Relaxed surfaces of Rb2Mg2S3O12 (P213)

Miller indices refer to the conventional cell with roughly a = 10.0 Å. A slab's termination, or an adsorbate's site, needn't be the most stable one. Unless it was free, the lattice is the bulk crystal's, which may come from another functional.

A (301) slab (32 Mg, 192 O, 32 Rb and 48 S atoms), relaxed in r2SCAN with the first 140 atoms held:
304
Lattice="10.0125 0 0 0 31.6622 0 0 0 29.832" pbc="T T F"
O 7.101 24.108 12.147
O 2.513 13.139 12.235
O 2.582 28.268 12.172
O 0.218 13.791 12.291
O 7.43 1.812 12.383
O 5.84 30.951 12.388
O 9.865 31.134 12.355
O 3.226 21.033 12.516
O 1.78 5.352 12.566
S 2.308 9.225 12.588
O 5.154 16.366 12.709
O 5.002 19.385 12.653
O 9.179 16.492 12.845
O 7.5 18.243 12.754
Rb 2.96 31.085 12.83
Mg 1.499 19.945 12.854
S 4.637 20.789 12.881
S 0.37 5.328 13.004
O 0.904 9.325 13.007
Mg 4.15 12.123 13.041
O 5.011 13.992 13.002
O 9.109 25.154 13.015
O 2.911 7.968 13.073
Rb 2.047 16.12 13.119
O 9.795 18.798 13.1
O 3.064 10.346 13.196
Mg 8.514 14.561 13.176
O 1.943 26.159 13.19
S 3.749 2.787 13.265
S 7.704 24.823 13.29
Rb 9.337 28.068 13.269
O 6.491 28.786 13.268
S 8.755 17.794 13.401
O 1.485 23.457 13.397
Rb 4.33 24.174 13.396
S 2.698 27.42 13.376
Rb 7.053 4.461 13.547
Mg 3.507 6.02 13.489
O 8.07 10.234 13.47
O 6.949 26.084 13.476
O 4.788 1.783 13.565
Mg 9.156 8.457 13.624
O 7.917 12.613 13.592
O 0.004 6.589 13.664
O 5.91 11.255 13.659
S 5.376 15.252 13.661
O 4.102 27.089 13.651
Mg 6.505 0.635 13.812
O 4.172 4.089 13.821
Rb 7.966 21.158 13.836
S 9.643 31.453 13.785
O 2.493 2.337 13.911
O 10.008 1.195 14.013
O 0.148 4.215 13.956
S 7.314 11.355 14.077
O 6.786 15.228 14.1
O 8.232 31.209 14.15
O 2.424 18.768 14.282
O 4.859 21.109 14.311
O 0.834 21.291 14.278
O 5.224 6.79 14.375
O 7.519 7.441 14.431
O 7.588 23.975 14.494
O 2.095 28.135 14.519
Rb 0.676 11.81 14.552
S 1.257 22.666 14.614
O 0.488 30.553 14.58
Mg 5.863 27.413 14.666
O 4.518 15.495 14.838
O 8.528 17.696 14.849
O 3.522 12.383 14.983
O 9.524 14.584 14.994
Mg 0.856 2.666 15.166
S 6.264 7.413 15.218
O 7.101 1.944 15.313
O 2.582 6.104 15.338
Rb 5.682 18.269 15.28
O 5.494 31.189 15.252
O 2.513 22.638 15.401
O 9.865 8.97 15.521
O 7.43 11.311 15.55
O 0.218 23.289 15.457
O 5.84 8.788 15.554
O 1.78 14.851 15.732
O 3.226 30.532 15.682
S 2.308 18.724 15.755
O 5.002 28.884 15.819
O 5.154 25.865 15.876
O 7.5 27.742 15.921
Rb 2.96 8.921 15.996
O 9.179 25.991 16.011
Mg 1.499 29.444 16.02
S 4.637 30.288 16.047
O 9.109 2.99 16.181
S 0.37 14.827 16.171
O 2.911 17.467 16.24
O 0.904 18.824 16.173
Mg 4.15 21.622 16.208
O 5.011 23.49 16.168
Mg 8.514 24.06 16.343
Rb 2.047 25.618 16.285
O 9.795 28.297 16.267
O 1.943 3.995 16.356
Rb 9.337 5.905 16.436
O 6.491 6.622 16.435
S 3.749 12.286 16.431
O 3.064 19.845 16.362
S 7.704 2.659 16.456
S 2.698 5.256 16.542
O 1.485 1.293 16.564
Rb 4.33 2.011 16.563
O 6.949 3.92 16.642
O 8.07 19.733 16.636
S 8.755 27.292 16.567
O 4.788 11.281 16.732
Rb 7.053 13.959 16.713
Mg 3.507 15.518 16.656
O 4.102 4.925 16.817
O 0.004 16.087 16.83
Mg 9.156 17.956 16.791
O 5.91 20.754 16.825
O 7.917 22.111 16.759
S 5.376 24.751 16.828
S 9.643 9.29 16.951
Mg 6.505 10.134 16.978
O 4.172 13.587 16.987
Rb 7.966 30.656 17.002
O 2.493 11.836 17.077
O 0.148 13.713 17.123
O 10.008 10.694 17.179
S 7.314 20.854 17.244
O 8.232 9.046 17.316
O 6.786 24.727 17.266
O 2.424 28.267 17.449
O 0.834 30.79 17.444
O 5.224 16.289 17.541
O 4.859 30.608 17.477
O 7.519 16.94 17.597
O 7.588 1.811 17.66
O 2.095 5.971 17.685
O 7.201 20.061 7.933
O 2.438 31.26 7.877
Rb 0.733 24.528 8.05
O 4.823 19.624 8.282
O 3.44 24.665 8.626
O 9.547 27.062 8.652
O 4.964 12.29 8.788
S 6.068 20.122 8.842
O 6.998 14.493 8.927
Rb 4.106 14.913 9.109
O 2.098 18.539 9.062
O 0.075 21.833 9.111
O 4.746 9.919 9.297
O 2.801 11.376 9.28
O 8.758 16.149 9.316
O 5.836 21.566 9.256
S 2.325 31.374 9.297
O 4.943 6.624 9.397
Rb 9.211 19.031 9.381
Rb 2.994 21.346 9.405
O 1.782 27.622 9.361
O 8.951 6.802 9.542
O 7.672 8.898 9.594
S 4.28 11.267 9.577
O 4.506 4.281 9.7
O 0.069 8.914 9.704
O 2.98 0.997 9.799
Rb 2.048 6.722 9.773
S 0.371 27.49 9.772
O 0.911 31.479 9.771
S 7.548 15.446 9.863
Mg 1.366 10.357 10.014
S 3.887 25.014 9.965
O 2.993 30.264 10.035
Mg 4.318 2.359 10.117
S 8.822 8.197 10.112
O 6.412 19.359 10.106
O 4.254 26.466 10.068
Rb 7.402 11.879 10.166
O 1.321 13.833 10.21
O 6.126 1.784 10.331
S 5.01 5.534 10.339
O 6.554 16.414 10.306
S 2.437 17.856 10.29
O 5.122 24.256 10.33
Rb 7.09 26.625 10.335
O 9.895 28.781 10.323
O 8.274 0.731 10.365
Mg 8.247 5.143 10.369
O 1.661 16.549 10.358
O 3.861 17.497 10.411
Mg 3.409 28.299 10.356
O 8.145 3.11 10.467
Mg 0.096 15.428 10.547
S 9.772 22.13 10.513
Mg 9.241 30.614 10.561
Mg 6.444 22.693 10.71
O 6.411 5.3 10.818
O 8.324 21.956 10.786
O 0.12 23.552 10.758
S 7.481 1.842 10.895
O 0.252 26.488 10.87
O 4.523 11.564 11.039
O 2.836 24.698 10.966
O 2.449 9.211 11.119
O 8.144 14.685 11.052
O 5.249 28.929 11.189
O 0.748 11.717 11.266
O 7.542 29.618 11.278
Rb 0.745 2.213 11.38
Mg 5.729 17.96 11.372
O 0.506 21.219 11.406
S 1.252 13.09 11.488
O 2.03 18.632 11.474
O 4.223 5.846 11.55
O 8.754 8.061 11.582
Rb 5.634 8.77 11.718
O 3.512 2.853 11.817
O 9.541 5.072 11.807
Mg 0.943 24.873 11.971
S 6.268 29.577 12.035
O 5.501 21.71 12.122
O 0.495 8.369 17.71
S 1.262 0.502 17.797
Mg 5.949 5.206 17.861
O 4.535 25.007 18.025
O 8.518 27.226 18.015
Rb 0.628 21.309 18.114
O 3.747 22.018 18.25
S 6.258 16.989 18.344
O 9.229 24.233 18.282
O 5.512 8.86 18.426
O 7.037 11.447 18.358
Mg 0.723 12.119 18.46
Rb 5.752 27.866 18.452
O 2.536 0.461 18.554
O 0.242 1.15 18.643
O 5.755 18.362 18.566
O 7.455 20.868 18.713
O 3.138 15.394 18.78
O 9.53 18.515 18.793
O 7.842 5.381 18.866
S 2.474 28.237 18.937
O 5.258 3.591 18.962
O 3.317 8.123 19.046
O 1.404 24.779 19.014
O 5.126 6.527 19.074
Mg 1.438 7.386 19.122
S 4.766 7.949 19.319
Mg 5.102 14.651 19.285
Mg 4.234 31.127 19.271
O 8.867 12.582 19.421
O 3.139 26.969 19.365
O 4.889 1.298 19.509
Mg 8.415 1.78 19.476
Rb 2.084 3.454 19.497
O 0.115 5.823 19.502
S 7.443 12.223 19.542
O 6.667 13.53 19.474
O 1.548 13.665 19.526
S 0.003 24.545 19.493
Mg 3.24 24.937 19.463
O 1.12 28.295 19.501
O 3.268 29.348 19.467
O 6.328 16.246 19.622
O 1.406 10.72 19.726
Rb 2.396 18.201 19.666
S 3.816 21.882 19.72
Mg 9.324 27.72 19.715
O 9.26 3.613 19.764
Mg 6.372 19.722 19.818
O 7.999 31.477 19.797
S 8.893 5.066 19.867
S 2.542 14.633 19.969
O 7.986 29.082 20.033
S 5.377 2.589 20.06
O 5.076 21.165 20.128
Rb 7.054 23.357 20.059
O 9.512 25.798 20.132
O 5.917 30.262 20.061
O 2.666 21.182 20.238
S 9.286 18.812 20.255
O 3.945 23.277 20.29
Rb 8 8.733 20.427
O 9.95 23.455 20.435
O 6.788 2.457 20.471
Rb 4.205 11.048 20.451
O 3.752 13.93 20.516
O 9.752 20.16 20.534
S 7.332 30.368 20.535
O 0.829 8.513 20.576
O 7.807 18.703 20.552
O 5.081 8.246 20.721
Rb 9.113 15.166 20.723
O 7.104 11.54 20.77
O 1.992 15.586 20.905
S 1.062 9.957 20.99
O 9.97 17.789 21.044
O 4.541 3.017 21.179
O 8.446 5.414 21.206
O 9.829 10.455 21.55
Rb 5.74 5.551 21.782
O 2.195 10.018 21.899
O 7.444 30.481 21.955

A (301) slab (32 Mg, 192 O, 32 Rb and 48 S atoms), relaxed in r2SCAN with the first 164 atoms held:
304
Lattice="10.0125 0 0 0 31.6622 0 0 0 31.3027" pbc="T T F"
O 0.488 8.389 12.149
Rb 0.676 21.309 12.121
S 1.257 0.503 12.183
Mg 5.863 5.249 12.235
O 4.518 24.994 12.407
O 8.528 27.195 12.418
O 3.522 21.882 12.552
O 9.524 24.082 12.563
Mg 0.856 12.165 12.735
O 5.494 9.025 12.821
S 6.264 16.912 12.787
Rb 5.682 27.768 12.849
O 7.101 11.443 12.882
O 2.582 15.603 12.907
O 2.513 0.474 12.97
O 0.218 1.126 13.026
O 5.84 18.286 13.123
O 9.865 18.469 13.09
O 7.43 20.809 13.119
O 3.226 8.368 13.251
O 1.78 24.35 13.301
S 2.308 28.223 13.324
O 5.154 3.701 13.445
O 5.002 6.72 13.388
O 7.5 5.578 13.49
O 9.179 3.827 13.58
Mg 1.499 7.28 13.59
S 4.637 8.124 13.616
Rb 2.96 18.42 13.565
O 5.011 1.327 13.737
S 0.37 24.326 13.74
O 0.904 28.323 13.742
O 9.795 6.133 13.836
O 9.109 12.489 13.75
O 2.911 26.965 13.809
Mg 4.15 31.121 13.777
Mg 8.514 1.896 13.912
Rb 2.047 3.455 13.854
O 1.943 13.494 13.925
O 3.064 29.343 13.931
S 7.704 12.158 14.025
Rb 9.337 15.404 14.005
O 6.491 16.121 14.004
S 3.749 21.784 14
S 8.755 5.129 14.136
O 1.485 10.792 14.133
Rb 4.33 11.509 14.132
S 2.698 14.755 14.112
O 6.949 13.419 14.211
Mg 3.507 25.017 14.225
O 8.07 29.232 14.205
O 4.788 20.78 14.301
Rb 7.053 23.458 14.282
O 7.917 31.61 14.328
S 5.376 2.587 14.397
O 4.102 14.424 14.386
O 0.004 25.586 14.399
Mg 9.156 27.454 14.36
O 5.91 30.252 14.394
S 9.643 18.788 14.52
Mg 6.505 19.632 14.547
Rb 7.966 8.493 14.571
O 2.493 21.335 14.647
O 4.172 23.086 14.556
O 10.008 20.193 14.749
O 0.148 23.212 14.692
O 6.786 2.563 14.835
S 7.314 30.352 14.813
O 8.232 18.545 14.885
O 2.424 6.103 15.018
O 4.859 8.444 15.046
O 0.834 8.626 15.013
O 5.224 25.787 15.11
O 7.588 11.31 15.229
O 7.519 26.439 15.166
S 1.257 10.001 15.349
O 2.095 15.47 15.254
O 0.488 17.888 15.316
Rb 0.676 30.807 15.287
Mg 5.863 14.748 15.401
O 4.518 2.831 15.574
O 8.528 5.031 15.584
O 9.524 1.919 15.729
O 3.522 31.381 15.719
Mg 0.856 21.664 15.901
Rb 5.682 5.604 16.015
O 5.494 18.524 15.987
O 7.101 20.942 16.049
S 6.264 26.41 15.953
O 2.513 9.973 16.136
O 2.582 25.102 16.073
O 0.218 10.624 16.193
O 5.84 27.785 16.289
O 9.865 27.967 16.256
O 7.43 30.308 16.285
O 3.226 17.867 16.417
O 1.78 2.186 16.468
S 2.308 6.059 16.49
O 5.154 13.2 16.611
O 5.002 16.219 16.554
O 9.179 13.326 16.747
O 7.5 15.077 16.656
Rb 2.96 27.919 16.732
Mg 1.499 16.779 16.756
S 4.637 17.623 16.783
S 0.37 2.162 16.906
O 0.904 6.159 16.908
Mg 4.15 8.957 16.943
O 5.011 10.826 16.903
O 9.109 21.988 16.917
O 2.911 4.802 16.975
Rb 2.047 12.954 17.02
O 9.795 15.632 17.002
O 3.064 7.18 17.098
Mg 8.514 11.395 17.078
O 1.943 22.993 17.091
S 7.704 21.657 17.191
Rb 9.337 24.902 17.171
O 6.491 25.62 17.17
S 3.749 31.283 17.166
S 8.755 14.627 17.303
O 1.485 20.291 17.299
Rb 4.33 21.008 17.298
S 2.698 24.254 17.278
Rb 7.053 1.294 17.449
Mg 3.507 2.853 17.391
O 8.07 7.068 17.371
O 6.949 22.918 17.377
Mg 9.156 5.291 17.526
O 7.917 9.446 17.494
O 4.788 30.279 17.467
O 0.004 3.422 17.566
O 5.91 8.089 17.561
S 5.376 12.086 17.563
O 4.102 23.923 17.552
O 4.172 0.922 17.722
Rb 7.966 17.992 17.737
S 9.643 28.287 17.686
Mg 6.505 29.131 17.713
O 2.493 30.833 17.813
O 0.148 1.048 17.858
O 10.008 29.691 17.915
S 7.314 8.189 17.979
O 6.786 12.062 18.001
O 8.232 28.043 18.051
O 2.424 15.602 18.184
O 4.859 17.943 18.212
O 0.834 18.125 18.18
O 5.224 3.624 18.276
O 7.519 4.275 18.332
O 7.588 20.809 18.395
O 2.095 24.969 18.42
Rb 0.676 8.644 18.454
S 1.257 19.5 18.516
O 0.488 27.386 18.482
Mg 5.863 24.247 18.568
O 4.518 12.329 18.74
O 8.528 14.53 18.75
O 3.522 9.217 18.885
O 9.524 11.417 18.895
S 6.264 4.247 19.119
Mg 0.856 31.162 19.068
Rb 5.682 15.103 19.182
O 5.494 28.023 19.153
Rb 5.881 27.501 8.345
Rb 5.206 4.614 8.406
O 7.116 7.164 8.646
O 2.424 18.62 8.616
Rb 0.741 11.907 8.897
O 4.74 7.162 9.082
O 3.468 12 9.338
O 9.537 14.443 9.368
O 4.977 31.093 9.411
O 6.891 2.062 9.52
S 6.068 7.505 9.609
O 2.176 5.866 9.72
O 8.808 3.525 9.893
O 6.062 8.968 9.921
O 0.025 9.072 9.885
S 2.323 18.737 10.039
O 2.789 30.292 9.963
O 1.776 14.937 10.114
Rb 9.243 6.336 10.22
O 5.167 25.63 10.165
O 4.688 28.814 10.234
S 4.262 30.206 10.32
Rb 3.006 8.872 10.358
O 8.773 25.876 10.386
O 7.537 27.955 10.371
S 7.577 2.887 10.48
S 0.359 14.819 10.509
O 0.908 18.829 10.52
O 2.984 20.014 10.537
O 4.34 23.403 10.514
O 9.932 27.974 10.562
S 3.879 12.337 10.695
Mg 1.322 29.297 10.748
O 4.24 13.783 10.826
O 2.991 17.614 10.764
Mg 4.287 21.454 10.837
Rb 4.359 1.734 10.871
O 6.321 6.742 10.877
S 8.679 27.273 10.943
O 1.4 1.334 10.968
O 6.674 3.948 10.963
O 3.871 4.71 11.048
S 2.474 5.208 10.98
O 1.561 4.015 11.134
O 5.107 11.563 11.069
Rb 7.069 14.041 11.087
Mg 3.403 15.66 11.103
O 9.9 16.092 11.107
O 8.182 19.67 11.096
O 6.1 20.852 11.075
Mg 8.292 24.131 11.101
S 5.078 24.549 11.12
Mg 0.08 2.792 11.199
O 8.202 22.052 11.18
S 9.766 9.357 11.298
Mg 9.235 17.961 11.305
Mg 6.477 10.072 11.491
O 6.447 24.038 11.472
O 8.324 9.223 11.615
O 0.171 10.756 11.551
O 0.216 13.761 11.558
S 7.464 20.836 11.624
O 8.137 2.117 11.655
O 2.804 11.989 11.659
O 4.445 30.69 11.732
O 5.239 16.26 11.942
O 2.442 28.234 11.871
O 0.779 30.821 11.863
O 7.536 16.936 12.02
O 2.209 6.073 12.137
O 7.215 30.339 19.165
O 2.529 19.476 19.282
O 5.785 5.59 19.44
O 7.448 8.177 19.432
O 0.233 20.152 19.361
O 3.131 2.633 19.648
O 9.451 5.722 19.57
O 7.81 24.423 19.644
S 2.457 15.575 19.679
O 5.222 22.651 19.745
O 3.317 27.189 19.687
O 1.441 12.374 19.831
O 5.177 25.656 19.752
Mg 1.471 26.34 19.812
Mg 4.229 18.451 19.998
S 4.759 27.055 20.004
Mg 5.086 1.957 20.104
O 3.196 14.36 20.122
O 6.567 0.734 20.169
S 0.072 11.862 20.182
Mg 3.285 12.28 20.202
O 1.093 15.559 20.228
O 3.176 16.741 20.206
O 4.893 20.319 20.196
Mg 8.409 20.752 20.2
Rb 2.063 22.371 20.216
O 0.1 24.848 20.234
O 8.878 0.039 20.254
O 1.667 0.801 20.34
O 6.406 3.415 20.335
S 7.48 31.204 20.323
Rb 9.365 3.016 20.432
S 3.673 9.139 20.359
O 1.315 29.67 20.426
Mg 9.293 14.958 20.466
O 7.997 18.798 20.539
O 9.246 22.628 20.477
Mg 6.329 7.114 20.555
S 8.885 24.074 20.608
O 4.926 8.438 20.74
S 2.571 1.863 20.823
O 9.346 13.008 20.789
O 7.99 16.398 20.765
O 5.915 17.582 20.782
S 5.365 21.593 20.793
O 2.53 8.457 20.932
O 3.767 10.536 20.916
Rb 8.013 27.54 20.945
S 9.268 6.206 20.982
O 9.694 7.598 21.069
O 0.161 10.781 21.138
Rb 4.237 30.075 21.082
O 6.782 21.474 21.189
O 7.795 6.12 21.339
S 7.329 17.674 21.264
O 3.801 1.224 21.41
O 5.031 27.339 21.418
O 1.056 27.443 21.382
O 7.182 30.546 21.582
S 1.062 28.906 21.693
O 1.885 2.687 21.783
O 9.984 5.318 21.892
O 4.531 21.969 21.934
O 8.475 24.412 21.965
O 9.746 29.249 22.22
Rb 5.747 24.504 22.405
O 7.43 17.791 22.686
O 2.11 29.247 22.657
Rb 0.2 0.136 22.896
Rb 0.875 8.911 22.958

A (201) slab (24 Mg, 144 O, 24 Rb and 36 S atoms), relaxed in r2SCAN with the first 84 atoms held:
228
Lattice="10.0125 0 0 0 22.3886 0 0 0 29.2744" pbc="T T F"
O 0.148 2.853 12.156
O 0.004 5.244 12.203
O 3.064 9.03 12.271
Mg 9.156 7.1 12.428
Mg 4.15 10.811 12.369
O 8.07 8.881 12.526
O 5.011 12.667 12.594
O 5.154 15.058 12.64
Mg 8.514 13.205 12.847
O 9.179 15.164 12.792
O 5.494 20.417 12.776
O 5.224 5.343 12.935
O 5.91 9.864 12.858
O 7.917 11.218 12.984
Rb 2.047 14.757 13.011
O 7.5 16.91 12.95
O 5.002 18.055 13.011
Mg 0.856 1.149 13.135
O 7.519 5.98 13.082
O 3.226 19.706 13.109
O 7.101 0.413 13.179
S 7.314 9.904 13.286
Mg 1.499 18.581 13.29
S 5.376 13.821 13.425
O 9.795 17.41 13.371
S 4.637 19.413 13.436
S 8.755 16.374 13.527
O 2.582 4.528 13.791
Rb 0.676 10.287 13.82
S 6.264 5.84 13.857
O 6.786 13.735 13.856
O 9.109 1.326 14.186
O 3.522 10.794 14.328
O 1.485 21.981 14.324
Rb 4.33 0.302 14.425
S 7.704 0.959 14.411
O 5.84 7.154 14.385
O 9.865 7.339 14.378
Rb 7.966 19.643 14.433
O 1.943 2.296 14.501
O 2.424 17.214 14.537
O 9.524 12.971 14.65
O 4.518 13.895 14.625
O 7.43 9.652 14.737
O 6.949 2.182 14.773
Rb 9.337 4.175 14.85
Rb 2.96 7.224 14.841
S 2.698 3.518 14.864
O 8.528 16.072 14.946
O 4.859 19.527 14.897
O 0.834 19.712 14.89
O 6.491 4.886 14.95
O 4.102 3.152 15.089
O 1.78 13.131 15.418
S 1.257 21.026 15.417
Rb 5.682 16.579 15.454
O 7.588 22.338 15.483
S 3.749 10.493 15.747
S 9.643 7.453 15.839
S 0.37 13.045 15.849
O 4.788 9.456 15.903
Mg 6.505 8.285 15.985
S 2.308 16.962 15.988
Mg 5.863 3.329 16.14
O 2.095 4.065 16.096
O 8.232 7.16 16.165
O 2.513 20.887 16.192
O 10.008 8.811 16.263
O 2.493 9.956 16.324
Rb 7.053 12.11 16.264
O 2.911 15.649 16.291
O 0.218 21.523 16.34
Mg 3.507 13.661 16.427
O 0.904 17.002 16.417
O 0.488 6.449 16.499
O 4.172 11.702 16.482
O 0.148 11.808 16.634
O 0.004 14.2 16.68
O 3.064 17.986 16.748
Mg 4.15 19.767 16.847
Mg 9.156 16.055 16.905
O 8.07 17.836 17.004
O 5.154 1.625 17.118
O 5.011 21.622 17.072
O 8.197 0.174 7.539
Rb 7.148 10.912 7.783
O 6.113 1.424 7.909
O 4.485 11.794 8.134
O 8.291 2.501 8.166
O 4.254 3.995 8.205
O 8.854 6.078 8.164
S 7.47 1.255 8.305
Rb 2.106 5.8 8.267
O 5.51 6.082 8.25
O 4.889 9.435 8.398
O 7.796 8.266 8.473
O 2.624 10.306 8.453
O 5.072 18.924 8.609
O 7.512 19.27 8.561
O 0.156 7.991 8.714
O 6.975 13.691 8.694
Mg 8.093 4.374 8.804
S 4.061 10.564 8.812
Rb 4.243 14.371 8.805
S 8.823 7.36 8.939
Mg 8.023 21.183 8.932
S 5.079 4.896 8.983
Rb 0.718 1.461 9.208
O 2.195 17.997 9.444
S 6.245 19.243 9.37
O 6.323 4.199 9.509
Mg 1.347 9.302 9.455
O 8.849 14.981 9.485
O 7.612 0.743 9.749
O 3.348 1.382 9.847
O 1.736 12.826 9.816
S 7.489 14.407 9.849
O 9.823 20.906 9.807
O 6.165 20.699 9.85
Mg 0.496 14.369 10.106
O 1.849 15.697 10.086
Rb 3.147 20.65 10.103
O 9.459 4.006 10.192
O 4.321 5.345 10.203
O 2.613 7.96 10.164
O 6.635 15.566 10.181
Rb 9.239 17.751 10.243
O 4.164 10.739 10.294
O 8.643 7.022 10.367
S 2.538 17.007 10.442
O 3.973 16.708 10.524
O 6.454 18.373 10.54
Rb 5.739 7.849 10.57
O 0.649 10.78 10.596
O 1.731 4.189 10.873
S 1.275 12.046 10.992
O 7.645 13.512 11.003
S 3.724 1.433 11.245
S 9.703 20.977 11.305
S 0.35 4.092 11.372
O 4.895 0.538 11.488
S 2.351 7.913 11.622
O 0.214 12.954 11.586
Mg 5.777 16.748 11.633
O 8.281 20.704 11.631
Mg 6.462 21.74 11.583
O 4.116 2.779 11.724
O 0.065 22.324 11.721
O 0.893 8.111 11.829
O 2.011 17.373 11.769
Rb 6.938 3.054 11.891
Mg 3.508 4.717 11.905
O 0.544 19.939 11.89
O 2.3 11.868 12.008
O 2.615 0.916 12.088
O 2.798 6.644 12.176
O 7.805 20.222 17.099
O 7.621 3.561 17.186
O 7.307 14.999 17.266
Rb 1.931 1.424 17.384
O 5.551 6.928 17.384
O 5.9 18.756 17.445
Mg 8.514 22.149 17.37
O 7.017 9.493 17.506
O 9.122 1.699 17.55
O 5.071 4.542 17.553
O 3.274 6.162 17.643
Mg 0.77 10.118 17.642
Mg 1.455 5.126 17.691
O 5.221 13.912 17.689
S 7.357 18.953 17.652
O 9.901 3.94 17.787
S 5.356 0.385 17.903
S 8.731 3.045 18.029
S 4.696 5.889 17.969
O 2.639 13.354 18.272
S 6.282 14.821 18.282
O 6.737 0.289 18.401
O 1.447 8.493 18.735
O 5.655 16.086 18.678
Rb 0.733 19.018 18.704
S 7.544 9.859 18.832
O 8.979 10.159 18.751
O 3.637 19.844 18.907
Rb 4.233 9.116 19.031
O 9.171 16.128 18.98
O 4.453 0.472 19.082
O 1.629 11.3 19.093
O 7.619 18.906 19.11
O 9.327 21.522 19.072
Rb 8.153 6.216 19.172
O 6.855 11.169 19.188
Mg 5.502 12.497 19.168
O 8.355 3.096 19.427
O 1.159 6.167 19.424
S 2.483 12.459 19.425
O 2.606 3.734 19.525
O 4.817 5.96 19.467
O 6.742 14.04 19.459
O 1.317 0.278 19.766
O 7.201 8.87 19.83
O 3.843 11.885 19.789
Mg 6.353 17.564 19.819
S 1.239 7.623 19.905
Rb 5.724 3.017 20.066
Mg 3.017 5.683 20.342
S 3.817 19.506 20.336
S 0.073 21.97 20.292
Mg 3.087 0.104 20.47
Rb 9.249 12.495 20.469
S 9.067 16.302 20.462
O 1.969 13.175 20.581
O 5.162 18.875 20.56
O 2.506 7.596 20.713
O 0.066 7.942 20.666
O 7.63 16.56 20.821
O 2.79 18.6 20.801
O 9.896 17.432 20.877
S 2.464 3.223 20.969
O 0.504 20.785 21.024
Rb 7.112 21.066 21.008
O 9.26 0.483 21.07
O 3.285 1.977 21.109
O 9.491 15.072 21.141
O 3.848 20.789 21.11
O 1.107 3.054 21.366
Rb 2.141 15.954 21.492
O 3.191 4.304 21.735
